Relaxed structures from a DFT study of these cases:
- (cyclopentadienyl)tris(dimethylamido)hafnium adsorbed on a full inhibitor layer of iodoethane (bound by EtI → C2H5* + I*; 1.7 per nm²) on amorphous HfO2 with 6.7 OH per nm²
- the reaction O-H* + HfCp(NMe2)3 → O-Hf(C5H5)(NMe2)2* + HNMe2 (HfCp(NMe2)3 = (cyclopentadienyl)tris(dimethylamido)hafnium) at a full inhibitor layer of iodoethane (bound by EtI → C2H5* + I*; 1.7 per nm²) on amorphous HfO2 with 6.7 OH per nm²
- the reaction [I]* + HfCp(NMe2)3 → NMe2* + [I]Hf(C5H5)(NMe2)2 (HfCp(NMe2)3 = (cyclopentadienyl)tris(dimethylamido)hafnium) at a full inhibitor layer of iodoethane (bound by EtI → C2H5* + I*; 1.7 per nm²) on amorphous HfO2 with 6.7 OH per nm²
- (cyclopentadienyl)tris(dimethylamido)hafnium adsorbed on a full inhibitor layer of iodoethane (bound by EtI → C2H5* + I*; 1.7 per nm²), less one molecule per cell, on amorphous HfO2 with 6.7 OH per nm²
- the reaction O-H* + HfCp(NMe2)3 → O-Hf(C5H5)(NMe2)2* + HNMe2 (HfCp(NMe2)3 = (cyclopentadienyl)tris(dimethylamido)hafnium) at a full inhibitor layer of iodoethane (bound by EtI → C2H5* + I*; 1.7 per nm²), less one molecule per cell, on amorphous HfO2 with 6.7 OH per nm²
- the reaction [I]* + HfCp(NMe2)3 → NMe2* + [I]Hf(C5H5)(NMe2)2 (HfCp(NMe2)3 = (cyclopentadienyl)tris(dimethylamido)hafnium) at a full inhibitor layer of iodoethane (bound by EtI → C2H5* + I*; 1.7 per nm²), less one molecule per cell, on amorphous HfO2 with 6.7 OH per nm²

They can include metastable forms and reference structures, such as a clean host or a free molecule. Learned potentials proposed many of the starting structures, and made any amorphous part.

A slab (C15H47Hf29I2N3O63), relaxed in r2SCAN+rVV10 with the first 49 atoms held:
159
Lattice="11.0452 0 0 -0.3012 10.8186 0 0 0 32.5" pbc="T T F"
H 3.936 6.808 6
O 4.147 7.473 6.655
H 0.503 1.544 7.021
H 2.618 3.776 7.005
O 1.034 0.885 7.479
O 1.971 3.436 7.627
H 6.892 8.544 7.691
O 1.544 9.102 7.869
O 9.528 8.735 8.066
Hf 3.057 7.979 8.209
H 4.377 10.627 8.22
O 2.018 6.307 8.3
O 4.565 9.685 8.312
O 6.901 8.257 8.61
Hf -0.088 9.996 8.559
O 10.165 4.413 8.75
Hf 2.333 1.742 8.914
O 4.261 1.958 8.916
Hf 1.026 4.792 8.981
H 6.879 6.044 8.958
O 9.872 0.572 9.287
O 6.962 5.309 9.578
O 7.571 2.533 9.751
Hf 8.725 8.243 9.782
O 1.72 0.124 9.932
Hf 5.617 9.168 10.042
O 1.548 3.061 10.13
Hf 8.717 4.309 10.109
O 3.958 7.954 10.117
Hf 5.618 2.347 10.356
O 9.403 6.454 10.389
O 10.53 9.066 10.431
O 5.564 0.263 10.567
Hf 8.797 1.012 10.78
O 7.66 9.826 10.836
O 0.983 5.385 10.872
O 5.046 4.194 10.951
O 6.887 7.56 10.973
O 9.74 2.813 11.216
Hf 6.206 5.764 11.69
O 1.466 8.172 11.661
Hf 0.733 10.249 11.7
Hf -0.152 6.857 11.828
Hf 0.517 3.438 11.92
O 7.726 4.499 11.956
O 4.279 2.079 12.061
O 6.846 1.814 12.203
Hf 3.387 7.977 12.179
O 5.192 9.052 12.168
O 10.018 0.163 12.217
O 1.02 1.498 12.361
O 4.16 6.148 12.359
O 10.303 5.063 12.629
O 2.778 10.187 12.562
Hf 5.243 0.339 12.651
Hf 4.027 3.937 12.8
O 9.382 8.095 12.794
Hf 7.339 8.707 12.782
O 2.051 4.111 13.162
O 6.758 6.872 13.448
Hf 7.432 3.192 13.588
O 5.775 4.398 13.591
O 6.719 10.464 13.597
O 0.446 9.845 13.759
Hf 10.748 1.053 13.97
O 0.413 6.882 13.984
O 8.827 1.777 14.142
O -0.044 3.139 14.177
O 2.948 8.122 14.286
O 4.446 0.172 14.493
O 3.83 2.764 14.589
Hf 10.287 5.118 14.621
Hf 10.049 8.576 14.698
Hf 2.303 10.162 14.674
O 8.296 4.746 14.779
O 7.9 8.628 14.903
O 6.458 1.98 14.978
H 5.564 5.176 15.004
O 1.532 1.194 15.054
Hf 1.896 3.277 15.068
Hf 7.857 0.373 15.276
O 3.278 5.153 15.317
Hf 7.501 6.601 15.326
O 9.522 10.495 15.268
Hf 2.004 6.703 15.385
O 9.53 6.808 15.651
O 0.831 4.963 15.842
O 5.753 5.614 15.891
Hf 4.724 1.592 15.965
O 0.924 8.61 16.066
O 6.256 0.089 16.632
O 3.111 10.773 16.619
O 2.966 2.988 16.932
H 5.556 10.066 16.877
Hf 4.216 4.896 17.145
O 2.955 6.698 17.239
O 5.431 3.153 17.262
H 6.401 3.214 17.345
H 0.8 0.153 17.36
O 7.229 7.201 17.365
I 8.945 2.212 17.515
C 0.825 8.831 17.503
H 2.629 10.806 17.452
H 10.077 10.073 17.625
H 8.812 8.454 17.654
H 2.567 2.834 17.806
H 6.461 6.661 17.916
H 0.339 7.953 17.945
H 1.842 8.878 17.901
C 0.091 10.098 17.874
H 2.932 7.23 18.042
H 9.555 6.166 18.319
C 8.169 7.815 18.261
O 5.445 5.963 18.42
H 5.293 8.782 18.834
H 7.615 8.468 18.944
H 5.042 0.587 18.995
C 8.97 6.775 19.01
H 0.18 10.256 18.951
H 5.365 5.824 19.368
C 4.454 9.227 19.354
C 4.15 10.609 19.423
H 8.312 6.112 19.576
H 9.65 7.258 19.716
I 2.966 4.331 19.848
H 6.835 1.947 20.088
C 3.477 8.522 20.101
C 2.978 10.76 20.203
H 3.454 7.456 20.283
H 8.534 0.18 20.458
H 2.806 0.879 20.46
H 6.251 7.5 20.566
C 2.566 9.469 20.623
C 6.477 1.754 21.11
H 5.409 1.999 21.145
H 1.711 9.25 21.245
C 8.127 0.05 21.473
N 6.718 0.382 21.524
C 6.241 7.201 21.617
H 5.681 6.253 21.701
H 6.989 2.463 21.777
H 7.981 9.834 21.786
Hf 4.825 9.979 21.783
H 7.281 6.986 21.906
H 8.717 0.698 22.138
N 5.668 8.242 22.442
N 3.93 10.736 23.441
H 2.593 9.11 23.531
H 5.408 1.631 23.715
C 5.721 7.854 23.842
H 1.842 10.686 23.857
H 5.183 6.91 24.017
C 2.757 10.087 23.994
C 4.521 1.157 24.133
H 3.684 1.867 24.063
H 6.76 7.7 24.17
H 5.28 8.627 24.471
H 2.876 9.913 25.074
H 4.705 0.978 25.202

A slab (C15H47Hf29I2N3O63), relaxed in r2SCAN+rVV10 with the first 49 atoms held:
159
Lattice="11.0452 0 0 -0.3012 10.8186 0 0 0 32.5" pbc="T T F"
H 3.936 6.808 6
O 4.147 7.473 6.655
H 0.503 1.544 7.021
H 2.618 3.776 7.005
O 1.034 0.885 7.479
O 1.971 3.436 7.627
H 6.892 8.544 7.691
O 1.544 9.102 7.869
O 9.528 8.735 8.066
Hf 3.057 7.979 8.209
H 4.377 10.627 8.22
O 2.018 6.307 8.3
O 4.565 9.685 8.312
O 6.901 8.257 8.61
Hf -0.088 9.996 8.559
O 10.165 4.413 8.75
Hf 2.333 1.742 8.914
O 4.261 1.958 8.916
Hf 1.026 4.792 8.981
H 6.879 6.044 8.958
O 9.872 0.572 9.287
O 6.962 5.309 9.578
O 7.571 2.533 9.751
Hf 8.725 8.243 9.782
O 1.72 0.124 9.932
Hf 5.617 9.168 10.042
O 1.548 3.061 10.13
Hf 8.717 4.309 10.109
O 3.958 7.954 10.117
Hf 5.618 2.347 10.356
O 9.403 6.454 10.389
O 10.53 9.066 10.431
O 5.564 0.263 10.567
Hf 8.797 1.012 10.78
O 7.66 9.826 10.836
O 0.983 5.385 10.872
O 5.046 4.194 10.951
O 6.887 7.56 10.973
O 9.74 2.813 11.216
Hf 6.206 5.764 11.69
O 1.466 8.172 11.661
Hf 0.733 10.249 11.7
Hf -0.152 6.857 11.828
Hf 0.517 3.438 11.92
O 7.726 4.499 11.956
O 4.279 2.079 12.061
O 6.846 1.814 12.203
Hf 3.387 7.977 12.179
O 5.192 9.052 12.168
O 10.021 0.163 12.216
O 1.023 1.498 12.362
O 4.158 6.148 12.36
O 10.302 5.062 12.628
O 2.779 10.189 12.563
Hf 5.243 0.339 12.652
Hf 4.027 3.936 12.799
O 9.38 8.097 12.798
Hf 7.336 8.701 12.787
O 2.05 4.111 13.161
O 6.76 6.867 13.451
Hf 7.429 3.194 13.586
O 5.773 4.4 13.591
O 6.721 10.459 13.6
O 0.446 9.844 13.759
Hf 10.748 1.052 13.968
O 0.415 6.88 13.977
O 8.828 1.78 14.136
O -0.042 3.138 14.177
O 2.949 8.124 14.282
O 4.445 0.171 14.496
O 3.828 2.759 14.585
Hf 10.29 5.116 14.62
Hf 10.048 8.575 14.7
Hf 2.303 10.163 14.675
O 8.297 4.747 14.78
O 7.896 8.616 14.919
O 6.456 1.984 14.975
H 5.541 5.211 15.004
O 1.531 1.192 15.056
Hf 1.896 3.275 15.066
Hf 7.858 0.382 15.273
O 3.273 5.144 15.311
Hf 7.509 6.593 15.338
O 9.519 10.495 15.263
Hf 2.007 6.703 15.375
O 9.541 6.805 15.65
O 0.833 4.963 15.843
O 5.736 5.639 15.892
Hf 4.722 1.593 15.966
O 0.922 8.602 16.063
O 6.261 0.106 16.624
O 3.11 10.774 16.628
O 2.971 2.978 16.928
H 5.572 10.099 16.931
Hf 4.202 4.895 17.143
O 2.988 6.726 17.209
O 5.43 3.162 17.258
H 6.401 3.228 17.329
H 0.759 0.124 17.366
O 7.316 7.046 17.426
H 2.918 0.003 17.453
I 8.954 2.236 17.496
C 0.817 8.807 17.501
H 10.049 10.019 17.632
H 2.565 2.83 17.8
H 6.508 6.553 17.94
H 0.345 7.918 17.936
H 8.921 8.226 17.892
H 1.832 8.868 17.902
C 0.064 10.061 17.879
H 3.012 7.288 17.991
H 9.647 5.835 18.133
O 5.425 5.932 18.45
C 8.288 7.491 18.393
H 5.563 8.807 18.696
C 9.098 6.335 18.933
H 5.389 0.633 18.995
H 0.15 10.217 18.956
H 7.744 8.008 19.192
C 4.732 9.259 19.221
H 8.454 5.597 19.416
H 5.38 5.694 19.38
C 4.482 10.645 19.383
H 9.819 6.69 19.674
H 8.361 10.249 19.701
I 2.837 4.378 19.804
C 3.72 8.55 19.914
H 7.369 0.592 20.002
H 3.65 7.476 20.033
C 3.309 10.793 20.161
H 3.179 0.915 20.471
C 2.842 9.501 20.495
C 7.787 10.755 20.493
H 8.796 0.584 21.031
H 1.98 9.268 21.104
H 5.727 6.914 21.382
H 8.764 8.448 21.355
N 7.142 9.815 21.39
Hf 5.127 9.744 21.692
C 8.134 9.004 22.069
H 4.364 6.193 22.259
C 5.258 6.825 22.37
H 7.659 8.288 22.74
H 8.813 9.63 22.667
N 5.081 0.495 22.929
H 3.452 1.854 22.933
N 4.957 8.135 22.912
H 3.006 0.14 23.048
H 7.064 1.17 23.05
H 5.853 2.465 22.964
H 5.971 6.285 23.011
C 3.75 0.881 23.353
C 6.065 1.465 23.37
H 3.5 7.469 24.298
C 4.432 8.053 24.258
H 3.693 0.965 24.448
H 6.07 1.554 24.466
H 4.229 9.052 24.644
H 5.148 7.566 24.936

A slab (C4H24Hf28I2O63), relaxed in r2SCAN+rVV10 with the first 49 atoms held:
121
Lattice="11.0452 0 0 -0.3012 10.8186 0 0 0 27.5" pbc="T T F"
H 3.936 6.808 6
O 4.147 7.473 6.655
H 0.503 1.544 7.021
H 2.618 3.776 7.005
O 1.034 0.885 7.479
O 1.971 3.436 7.627
H 6.892 8.544 7.691
O 1.544 9.102 7.869
O 9.528 8.735 8.066
Hf 3.057 7.979 8.209
H 4.377 10.627 8.22
O 2.018 6.307 8.3
O 4.565 9.685 8.312
O 6.901 8.257 8.61
Hf -0.088 9.996 8.559
O 10.165 4.413 8.75
Hf 2.333 1.742 8.914
O 4.261 1.958 8.916
Hf 1.026 4.792 8.981
H 6.879 6.044 8.958
O 9.872 0.572 9.287
O 6.962 5.309 9.578
O 7.571 2.533 9.751
Hf 8.725 8.243 9.782
O 1.72 0.124 9.932
Hf 5.617 9.168 10.042
O 1.548 3.061 10.13
Hf 8.717 4.309 10.109
O 3.958 7.954 10.117
Hf 5.618 2.347 10.356
O 9.403 6.454 10.389
O 10.53 9.066 10.431
O 5.564 0.263 10.567
Hf 8.797 1.012 10.78
O 7.66 9.826 10.836
O 0.983 5.385 10.872
O 5.046 4.194 10.951
O 6.887 7.56 10.973
O 9.74 2.813 11.215
Hf 6.206 5.764 11.69
O 1.466 8.172 11.661
Hf 0.733 10.249 11.7
Hf -0.152 6.857 11.828
Hf 0.517 3.438 11.92
O 7.726 4.499 11.956
O 4.279 2.079 12.061
O 6.846 1.814 12.203
Hf 3.387 7.977 12.179
O 5.192 9.052 12.168
O 10.021 0.162 12.215
O 1.024 1.497 12.365
O 4.157 6.149 12.358
O 10.301 5.061 12.627
O 2.78 10.193 12.567
Hf 5.247 0.34 12.656
Hf 4.027 3.937 12.801
O 9.382 8.096 12.793
Hf 7.337 8.703 12.785
O 2.05 4.108 13.158
O 6.759 6.87 13.447
Hf 7.431 3.192 13.588
O 5.775 4.397 13.59
O 6.722 10.46 13.601
O 0.449 9.846 13.758
Hf 10.746 1.049 13.969
O 0.414 6.879 13.973
O 8.826 1.775 14.139
O -0.045 3.135 14.173
O 2.951 8.129 14.285
O 4.454 0.158 14.507
O 3.827 2.755 14.59
Hf 10.285 5.112 14.617
Hf 10.049 8.576 14.696
Hf 2.309 10.163 14.669
O 8.296 4.741 14.781
O 7.902 8.62 14.909
O 6.457 1.977 14.976
H 5.553 5.202 14.991
O 1.528 1.189 15.065
Hf 1.894 3.272 15.062
Hf 7.859 0.379 15.281
O 3.289 5.162 15.282
Hf 7.509 6.598 15.332
O 9.523 10.493 15.267
Hf 2 6.696 15.362
O 9.542 6.803 15.645
O 0.836 4.956 15.831
O 5.743 5.636 15.879
Hf 4.726 1.594 15.972
O 0.918 8.606 16.059
O 6.254 0.109 16.639
O 3.09 10.808 16.664
O 2.956 2.999 16.93
H 5.62 10.096 16.987
Hf 4.206 4.904 17.123
O 2.913 6.697 17.223
H 0.752 0.134 17.338
H 2.728 0.197 17.33
O 5.419 3.168 17.256
H 6.387 3.225 17.359
O 7.274 7.123 17.381
I 8.953 2.2 17.511
C 0.828 8.816 17.494
H 8.868 8.345 17.743
H 10.066 10.03 17.667
H 2.547 2.898 17.808
H 6.46 6.614 17.92
H 0.345 7.935 17.935
H 1.852 8.866 17.875
C 0.087 10.075 17.88
H 2.654 6.95 18.114
H 9.596 6.008 18.25
C 8.223 7.67 18.309
O 5.44 5.957 18.404
C 9.024 6.58 18.983
H 7.67 8.274 19.036
H 0.204 10.25 18.952
H 5.303 5.888 19.352
H 8.37 5.889 19.517
H 9.718 7.013 19.708
I 2.813 4.509 19.77

A slab (C15H47Hf29I2N3O63), relaxed in r2SCAN+rVV10 with the first 49 atoms held:
159
Lattice="11.0452 0 0 -0.3012 10.8186 0 0 0 32.5" pbc="T T F"
H 3.936 6.808 6
O 4.147 7.473 6.655
H 0.503 1.544 7.021
H 2.618 3.776 7.005
O 1.034 0.885 7.479
O 1.971 3.436 7.627
H 6.892 8.544 7.691
O 1.544 9.102 7.869
O 9.528 8.735 8.066
Hf 3.057 7.979 8.209
H 4.377 10.627 8.22
O 2.018 6.307 8.3
O 4.565 9.685 8.312
O 6.901 8.257 8.61
Hf -0.088 9.996 8.559
O 10.165 4.413 8.75
Hf 2.333 1.742 8.914
O 4.261 1.958 8.916
Hf 1.026 4.792 8.981
H 6.879 6.044 8.958
O 9.872 0.572 9.287
O 6.962 5.309 9.578
O 7.571 2.533 9.751
Hf 8.725 8.243 9.782
O 1.72 0.124 9.932
Hf 5.617 9.168 10.042
O 1.548 3.061 10.13
Hf 8.717 4.309 10.109
O 3.958 7.954 10.117
Hf 5.618 2.347 10.356
O 9.403 6.454 10.389
O 10.53 9.066 10.431
O 5.564 0.263 10.567
Hf 8.797 1.012 10.78
O 7.66 9.826 10.836
O 0.983 5.385 10.872
O 5.046 4.194 10.951
O 6.887 7.56 10.973
O 9.74 2.813 11.216
Hf 6.206 5.764 11.69
O 1.466 8.172 11.661
Hf 0.733 10.249 11.7
Hf -0.152 6.857 11.828
Hf 0.517 3.438 11.92
O 7.726 4.499 11.956
O 4.279 2.079 12.061
O 6.846 1.814 12.203
Hf 3.387 7.977 12.179
O 5.192 9.052 12.168
O 10.011 0.167 12.218
O 1.018 1.495 12.363
O 4.155 6.154 12.367
O 10.29 5.058 12.606
O 2.782 10.195 12.562
Hf 5.242 0.342 12.661
Hf 4.027 3.938 12.8
O 9.373 8.101 12.801
Hf 7.329 8.698 12.795
O 2.048 4.129 13.167
O 6.773 6.85 13.435
Hf 7.408 3.195 13.586
O 5.769 4.415 13.593
O 6.717 10.453 13.625
O 0.441 9.845 13.761
Hf 10.726 1.052 13.968
O 0.427 6.865 13.952
O 8.813 1.797 14.185
O -0.046 3.136 14.161
O 2.946 8.138 14.295
O 4.436 0.199 14.505
O 3.819 2.766 14.565
Hf 10.299 5.104 14.591
Hf 10.038 8.578 14.7
Hf 2.305 10.178 14.665
O 8.311 4.719 14.781
O 7.88 8.568 14.949
O 6.437 2 14.98
H 5.392 5.42 15.037
O 1.499 1.197 15.06
Hf 1.903 3.27 15.066
O 9.482 10.485 15.244
Hf 7.82 0.405 15.311
Hf 7.529 6.551 15.316
O 3.294 5.173 15.353
Hf 1.994 6.691 15.357
O 9.56 6.792 15.618
O 0.83 4.947 15.826
O 5.671 5.806 15.908
Hf 4.699 1.624 15.994
O 0.886 8.571 16.061
O 3.33 0.018 16.625
O 6.211 0.182 16.655
O 3.01 2.948 16.903
Hf 4.226 4.999 17.225
H 2.69 0.205 17.319
O 5.438 3.26 17.26
H 6.409 3.271 17.33
O 2.841 6.689 17.265
H 0.51 0.021 17.4
H 5.739 10.379 17.38
O 7.572 6.424 17.476
C 0.777 8.745 17.495
I 8.912 2.005 17.657
H 10.244 5.542 17.683
H 9.903 9.766 17.653
H 2.583 2.804 17.768
H 4.31 8.459 17.82
H 6.67 6.243 17.94
H 0.389 7.814 17.927
H 1.789 8.901 17.877
C -0.089 9.913 17.898
H 2.638 7.134 18.091
H 9.028 7.705 18.162
C 8.599 6.741 18.448
C 9.657 5.679 18.589
O 5.305 6.027 18.601
H 6.843 8.764 18.637
C 4.612 8.983 18.714
H 9.224 4.717 18.862
H -0.021 10.061 18.979
C 5.966 9.092 19.186
H 10.343 5.974 19.389
H 8.085 6.862 19.402
H 2.753 9.972 19.43
C 3.825 9.845 19.497
H 7.008 4.337 19.564
I 2.388 4.249 19.675
H 2.323 7.203 20.292
C 5.956 10.027 20.262
H 4.806 4.495 20.362
Hf 5.448 7.05 20.396
H 8.283 8.776 20.367
C 4.648 10.479 20.442
H 6.6 2.94 20.565
C 6.757 4.023 20.576
H 6.818 10.35 20.824
N 5.548 4.739 21.028
H 4.616 0.344 21.21
H 7.59 4.259 21.239
C 2.511 7.525 21.317
H 9.281 7.66 21.307
C 8.331 8.219 21.299
H 2.166 8.565 21.419
N 7.2 7.328 21.473
N 3.912 7.427 21.654
H 1.891 6.89 21.967
H 8.385 8.95 22.119
H 4.732 3.157 22.179
C 5.065 4.191 22.31
H 4.229 4.791 22.668
H 8.247 5.958 22.723
C 7.377 6.632 22.735
H 5.866 4.2 23.047
H 6.5 6.049 23.004
C 4.134 7.921 23.001
H 3.786 8.96 23.091
H 5.192 7.907 23.262
H 7.543 7.349 23.554
H 3.585 7.322 23.744

A slab (C13H40Hf29I2N2O63), relaxed in r2SCAN+rVV10 with the first 49 atoms held:
149
Lattice="11.0452 0 0 -0.3012 10.8186 0 0 0 32.5" pbc="T T F"
H 3.936 6.808 6
O 4.147 7.473 6.655
H 0.503 1.544 7.021
H 2.618 3.776 7.005
O 1.034 0.885 7.479
O 1.971 3.436 7.627
H 6.892 8.544 7.691
O 1.544 9.102 7.869
O 9.528 8.735 8.066
Hf 3.057 7.979 8.209
H 4.377 10.627 8.22
O 2.018 6.307 8.3
O 4.565 9.685 8.312
O 6.901 8.257 8.61
Hf -0.088 9.996 8.559
O 10.165 4.413 8.75
Hf 2.333 1.742 8.914
O 4.261 1.958 8.916
Hf 1.026 4.792 8.981
H 6.879 6.044 8.958
O 9.872 0.572 9.287
O 6.962 5.309 9.578
O 7.571 2.533 9.751
Hf 8.725 8.243 9.782
O 1.72 0.124 9.932
Hf 5.617 9.168 10.042
O 1.548 3.061 10.13
Hf 8.717 4.309 10.109
O 3.958 7.954 10.117
Hf 5.618 2.347 10.356
O 9.403 6.454 10.389
O 10.53 9.066 10.431
O 5.564 0.263 10.567
Hf 8.797 1.012 10.78
O 7.66 9.826 10.836
O 0.983 5.385 10.872
O 5.046 4.194 10.951
O 6.887 7.56 10.973
O 9.74 2.813 11.216
Hf 6.206 5.764 11.69
O 1.466 8.172 11.661
Hf 0.733 10.249 11.7
Hf -0.152 6.857 11.828
Hf 0.517 3.438 11.92
O 7.726 4.499 11.956
O 4.279 2.079 12.061
O 6.846 1.814 12.203
Hf 3.387 7.977 12.179
O 5.192 9.052 12.168
O 10.014 0.169 12.216
O 1.023 1.496 12.365
O 4.156 6.156 12.362
O 10.289 5.06 12.607
O 2.78 10.192 12.57
Hf 5.248 0.346 12.665
Hf 4.023 3.942 12.793
O 9.373 8.099 12.804
Hf 7.328 8.689 12.799
O 2.044 4.139 13.165
O 6.778 6.842 13.441
Hf 7.402 3.205 13.58
O 5.764 4.42 13.585
O 6.719 10.445 13.623
O 0.438 9.842 13.76
Hf 10.727 1.049 13.967
O 0.424 6.864 13.963
O 8.817 1.812 14.185
O -0.047 3.134 14.16
O 2.94 8.13 14.305
O 4.441 0.18 14.516
O 3.807 2.768 14.548
Hf 10.296 5.108 14.592
Hf 10.032 8.573 14.705
Hf 2.304 10.163 14.663
O 8.309 4.716 14.787
O 6.411 1.997 14.934
O 7.879 8.553 14.956
O 1.498 1.189 15.065
Hf 1.895 3.27 15.061
H 5.367 5.452 15.053
O 9.472 10.486 15.233
Hf 7.818 0.43 15.295
Hf 7.524 6.542 15.33
O 3.292 5.182 15.362
Hf 1.985 6.688 15.38
O 9.56 6.786 15.634
O 0.822 4.94 15.83
O 5.664 5.818 15.923
Hf 4.678 1.633 15.977
O 0.881 8.582 16.064
O 6.204 0.199 16.64
O 3.311 0.023 16.661
O 2.993 2.928 16.882
H 2.572 0.313 17.206
O 5.431 3.251 17.234
Hf 4.205 4.98 17.245
H 6.399 3.272 17.333
O 2.769 6.652 17.324
H 0.448 0.026 17.392
O 7.587 6.395 17.511
C 0.776 8.768 17.495
H 9.875 9.732 17.647
H 5.997 10.744 17.56
I 8.87 1.967 17.668
H 10.153 5.341 17.749
H 2.6 2.805 17.773
H 0.409 7.832 17.938
H 6.781 8.739 17.924
H 1.787 8.947 17.869
C -0.123 9.912 17.892
H 6.687 6.221 17.967
H 2.389 6.87 18.179
H 9.11 7.612 18.157
H 4.203 9.41 18.236
C 8.62 6.692 18.487
O 5.262 6.059 18.572
C 9.603 5.566 18.664
C 6.321 9.05 18.85
H 9.104 4.656 18.995
C 4.947 9.387 19.023
H -0.059 10.067 18.973
H 10.335 5.845 19.428
H 8.107 6.892 19.43
I 2.607 4.098 19.724
H 2.393 8.252 19.832
C 6.956 9.163 20.102
Hf 5.246 7.245 20.206
H 8 8.979 20.301
C 4.756 9.72 20.384
H 1.471 6.927 20.574
H 5.464 4.676 20.825
C 2.245 7.689 20.76
H 3.825 10.016 20.841
H 7.208 4.401 20.931
C 5.988 9.56 21.052
N 3.478 7.088 21.207
C 6.365 4.932 21.397
N 6.589 6.377 21.433
H 1.838 8.398 21.501
H 8.661 6.276 21.836
H 6.158 9.716 22.107
C 7.734 6.708 22.244
H 7.86 7.788 22.318
H 6.223 4.53 22.409
H 2.532 5.66 22.441
C 3.296 6.448 22.494
H 4.226 5.991 22.834
H 7.62 6.313 23.263
H 2.975 7.174 23.256

A slab (C13H42Hf29IN3O63), relaxed in r2SCAN+rVV10 with the first 49 atoms held:
151
Lattice="11.0452 0 0 -0.3012 10.8186 0 0 0 32.5" pbc="T T F"
H 3.936 6.808 6
O 4.147 7.473 6.655
H 0.503 1.544 7.021
H 2.618 3.776 7.005
O 1.034 0.885 7.479
O 1.971 3.436 7.627
H 6.892 8.544 7.691
O 1.544 9.102 7.869
O 9.528 8.735 8.066
Hf 3.057 7.979 8.209
H 4.377 10.627 8.22
O 2.018 6.307 8.3
O 4.565 9.685 8.312
O 6.901 8.257 8.61
Hf -0.088 9.996 8.559
O 10.165 4.413 8.75
Hf 2.333 1.742 8.914
O 4.261 1.958 8.916
Hf 1.026 4.792 8.981
H 6.879 6.044 8.958
O 9.872 0.572 9.287
O 6.962 5.309 9.578
O 7.571 2.533 9.751
Hf 8.725 8.243 9.782
O 1.72 0.124 9.932
Hf 5.617 9.168 10.042
O 1.548 3.061 10.13
Hf 8.717 4.309 10.109
O 3.958 7.954 10.117
Hf 5.618 2.347 10.356
O 9.403 6.454 10.389
O 10.53 9.066 10.431
O 5.564 0.263 10.567
Hf 8.797 1.012 10.78
O 7.66 9.826 10.836
O 0.983 5.385 10.872
O 5.046 4.194 10.951
O 6.887 7.56 10.973
O 9.74 2.813 11.216
Hf 6.206 5.764 11.69
O 1.466 8.172 11.661
Hf 0.733 10.249 11.7
Hf -0.152 6.857 11.828
Hf 0.517 3.438 11.92
O 7.726 4.499 11.956
O 4.279 2.079 12.061
O 6.846 1.814 12.203
Hf 3.387 7.977 12.179
O 5.192 9.052 12.168
O 9.981 0.18 12.247
O 1.006 1.499 12.358
O 4.177 6.138 12.356
Hf 5.153 0.306 12.646
O 10.282 5.048 12.603
O 2.786 10.185 12.567
Hf 4.035 3.945 12.803
O 9.404 8.109 12.819
Hf 7.375 8.698 12.761
O 2.059 4.088 13.153
O 6.779 6.88 13.454
O 6.698 10.468 13.522
Hf 7.439 3.167 13.597
O 5.79 4.368 13.613
O 0.442 9.902 13.731
O 0.415 6.857 13.922
Hf 10.755 1.062 13.987
O -0.054 3.15 14.186
O 8.826 1.76 14.264
O 3.015 8.101 14.256
O 4.447 0.115 14.545
O 3.841 2.761 14.609
Hf 10.277 5.14 14.587
O 8.302 4.724 14.839
Hf 10.15 8.615 14.757
Hf 2.251 10.101 14.751
O 7.884 8.718 14.904
H 5.639 5.116 15.002
O 1.537 1.208 15.066
O 6.498 1.945 15.057
Hf 1.887 3.303 15.063
Hf 7.835 0.221 15.185
O 3.253 5.179 15.297
O 9.56 10.515 15.337
Hf 7.505 6.664 15.353
Hf 1.926 6.829 15.385
O 9.53 6.832 15.622
O 0.813 5 15.825
O 5.786 5.572 15.895
O 0.978 8.619 15.871
Hf 4.715 1.572 15.957
O 6.299 0.049 16.659
O 3.061 10.81 16.701
O 2.946 3.037 16.938
H 5.642 10.015 16.933
H 8.725 3.434 16.995
Hf 4.162 4.934 17.052
O 2.991 6.757 17.216
H 2.669 0.156 17.349
O 5.379 3.166 17.286
H 6.327 3.326 17.341
O 7.192 7.336 17.291
C 9.334 2.681 17.481
H 8.016 9.216 17.454
H 0.242 3.712 17.736
H 7.886 1.013 17.827
C 10.693 2.814 17.841
H 2.559 2.912 17.819
C 8.902 1.384 17.869
H 6.264 6.588 18.029
C 7.957 8.277 18.022
H 2.786 7.169 18.06
H 8.986 7.911 18.132
C 0.06 1.596 18.438
O 5.524 5.935 18.411
C 10.006 0.714 18.452
H 9.387 5.331 18.529
H 1.036 1.393 18.858
H 9.709 10.53 18.852
H -0.163 5.992 19.223
H 5.332 6.052 19.346
H 6.322 8.937 19.273
C 7.336 8.543 19.379
C 9.87 5.629 19.464
H 5.673 1.716 19.579
I 2.842 4.577 19.781
H 7.037 0.614 19.86
H 9.304 6.481 19.867
H 7.926 9.273 19.938
H 7.294 7.629 19.975
Hf 9.381 2.619 20.052
C 6.502 1.476 20.263
N 7.387 2.608 20.449
N 9.902 4.546 20.424
H 5.78 3.98 20.453
C 6.661 3.714 21.052
H 7.308 4.588 21.148
H 6.053 1.163 21.219
H 1.031 2.142 21.164
H 0.364 5.467 21.588
H 0.839 0.453 21.69
N 10.096 1.607 21.661
C 10.408 5.027 21.698
C 0.484 1.485 21.847
H 6.292 3.448 22.054
H 9.749 5.806 22.112
H 10.468 4.212 22.421
H 8.293 0.93 22.48
C 9.367 0.821 22.632
H 9.318 10.568 22.567
H 0.776 1.778 22.866
H 9.599 1.14 23.659
